Relaxed structures: Ti4Co2AgIn4

Biaxial strain was applied to Ti4Co2AgIn4 in the (001) plane. Positive strain is tensile. Indices refer to the conventional cell of the ordered crystal (P2/m). The atoms and the rest of the lattice relaxed, so that the only stress is the imposed one.

Ti4Co2AgIn4 (P2/m), relaxed in PBEsol (VASP):
{"group": "P2/m", "cell": {"a": 7.16, "b": 3.058, "c": 8.618, "beta": 94.23}, "sites": [["Ag", "1b", 0, 0.5, 0], ["Co", "2n", 0.4249, 0.5, 0.366], ["In", "2n", 0.0398, 0.5, 0.3282], ["In", "2n", 0.3348, 0.5, 0.8654], ["Ti", "2m", 0.3033, 0, 0.5601], ["Ti", "2m", 0.3237, 0, 0.1654]]}

Ti4Co2AgIn4 (P2/m), -2.4% biaxial strain in the (001) plane, relaxed in r2SCAN (VASP):
{"group": "P2/m", "cell": {"a": 7.063, "b": 3.007, "c": 8.86, "beta": 94.38}, "sites": [["Ag", "1b", 0, 0.5, 0], ["Co", "2n", 0.4272, 0.5, 0.3659], ["In", "2n", 0.0389, 0.5, 0.3281], ["In", "2n", 0.3337, 0.5, 0.8658], ["Ti", "2m", 0.3027, 0, 0.5618], ["Ti", "2m", 0.3223, 0, 0.164]]}

Ti4Co2AgIn4 (P2/m), -2.4% biaxial strain in the (001) plane, relaxed in PBEsol (VASP):
{"group": "P2/m", "cell": {"a": 6.989, "b": 2.985, "c": 8.795, "beta": 94.74}, "sites": [["Ag", "1b", 0, 0.5, 0], ["Co", "2n", 0.427, 0.5, 0.3656], ["In", "2n", 0.0387, 0.5, 0.328], ["In", "2n", 0.3338, 0.5, 0.866], ["Ti", "2m", 0.3018, 0, 0.5625], ["Ti", "2m", 0.3217, 0, 0.1638]]}

Ti4Co2AgIn4 (P2/m), -1.2% biaxial strain in the (001) plane, relaxed in r2SCAN (VASP):
{"group": "P2/m", "cell": {"a": 7.15, "b": 3.044, "c": 8.769, "beta": 94.11}, "sites": [["Ag", "1b", 0, 0.5, 0], ["Co", "2n", 0.4263, 0.5, 0.3661], ["In", "2n", 0.0395, 0.5, 0.3282], ["In", "2n", 0.3343, 0.5, 0.8656], ["Ti", "2m", 0.3034, 0, 0.5605], ["Ti", "2m", 0.3234, 0, 0.1647]]}

Ti4Co2AgIn4 (P2/m), -1.2% biaxial strain in the (001) plane, relaxed in PBEsol (VASP):
{"group": "P2/m", "cell": {"a": 7.074, "b": 3.021, "c": 8.703, "beta": 94.48}, "sites": [["Ag", "1b", 0, 0.5, 0], ["Co", "2n", 0.4261, 0.5, 0.3658], ["In", "2n", 0.0391, 0.5, 0.3281], ["In", "2n", 0.3344, 0.5, 0.8658], ["Ti", "2m", 0.3026, 0, 0.5613], ["Ti", "2m", 0.3226, 0, 0.1645]]}

Ti4Co2AgIn4 (P2/m), +1.2% biaxial strain in the (001) plane, relaxed in r2SCAN (VASP):
{"group": "P2/m", "cell": {"a": 7.324, "b": 3.118, "c": 8.602, "beta": 93.64}, "sites": [["Ag", "1b", 0, 0.5, 0], ["Co", "2n", 0.4237, 0.5, 0.3667], ["In", "2n", 0.041, 0.5, 0.3285], ["In", "2n", 0.3352, 0.5, 0.8649], ["Ti", "2m", 0.3044, 0, 0.5577], ["Ti", "2m", 0.3258, 0, 0.1669]]}

Ti4Co2AgIn4 (P2/m), +1.2% biaxial strain in the (001) plane, relaxed in PBEsol (VASP):
{"group": "P2/m", "cell": {"a": 7.246, "b": 3.095, "c": 8.536, "beta": 94.01}, "sites": [["Ag", "1b", 0, 0.5, 0], ["Co", "2n", 0.4235, 0.5, 0.3663], ["In", "2n", 0.0407, 0.5, 0.3285], ["In", "2n", 0.3353, 0.5, 0.8652], ["Ti", "2m", 0.3039, 0, 0.5589], ["Ti", "2m", 0.3249, 0, 0.1666]]}

Ti4Co2AgIn4 (P2/m), +2.4% biaxial strain in the (001) plane, relaxed in r2SCAN (VASP):
{"group": "P2/m", "cell": {"a": 7.411, "b": 3.155, "c": 8.526, "beta": 93.4}, "sites": [["Ag", "1b", 0, 0.5, 0], ["Co", "2n", 0.4225, 0.5, 0.3671], ["In", "2n", 0.0424, 0.5, 0.3285], ["In", "2n", 0.3356, 0.5, 0.8646], ["Ti", "2m", 0.3049, 0, 0.5564], ["Ti", "2m", 0.3275, 0, 0.1681]]}

Ti4Co2AgIn4 (P2/m), +2.4% biaxial strain in the (001) plane, relaxed in PBEsol (VASP):
{"group": "P2/m", "cell": {"a": 7.332, "b": 3.132, "c": 8.458, "beta": 93.76}, "sites": [["Ag", "1b", 0, 0.5, 0], ["Co", "2n", 0.422, 0.5, 0.3668], ["In", "2n", 0.0417, 0.5, 0.3286], ["In", "2n", 0.3357, 0.5, 0.8648], ["Ti", "2m", 0.3043, 0, 0.5576], ["Ti", "2m", 0.3262, 0, 0.1678]]}

Ti4Co2AgIn4 (P2/m), +2.4% biaxial strain in the (001) plane, other dimensions held, relaxed in r2SCAN (VASP):
{"group": "P2/m", "cell": {"a": 7.411, "b": 3.155, "c": 8.685, "beta": 93.96}, "sites": [["Ag", "1b", 0, 0.5, 0], ["Co", "2n", 0.4247, 0.5, 0.3668], ["In", "2n", 0.0428, 0.5, 0.3288], ["In", "2n", 0.3352, 0.5, 0.8652], ["Ti", "2m", 0.3077, 0, 0.5577], ["Ti", "2m", 0.3272, 0, 0.1689]]}

Ti4Co2AgIn4 (P2/m), +2.4% biaxial strain in the (001) plane, other dimensions held, relaxed in PBEsol (VASP):
{"group": "P2/m", "cell": {"a": 7.332, "b": 3.132, "c": 8.619, "beta": 94.33}, "sites": [["Ag", "1b", 0, 0.5, 0], ["Co", "2n", 0.4246, 0.5, 0.3664], ["In", "2n", 0.0423, 0.5, 0.3288], ["In", "2n", 0.3352, 0.5, 0.8654], ["Ti", "2m", 0.3073, 0, 0.5589], ["Ti", "2m", 0.3262, 0, 0.1686]]}
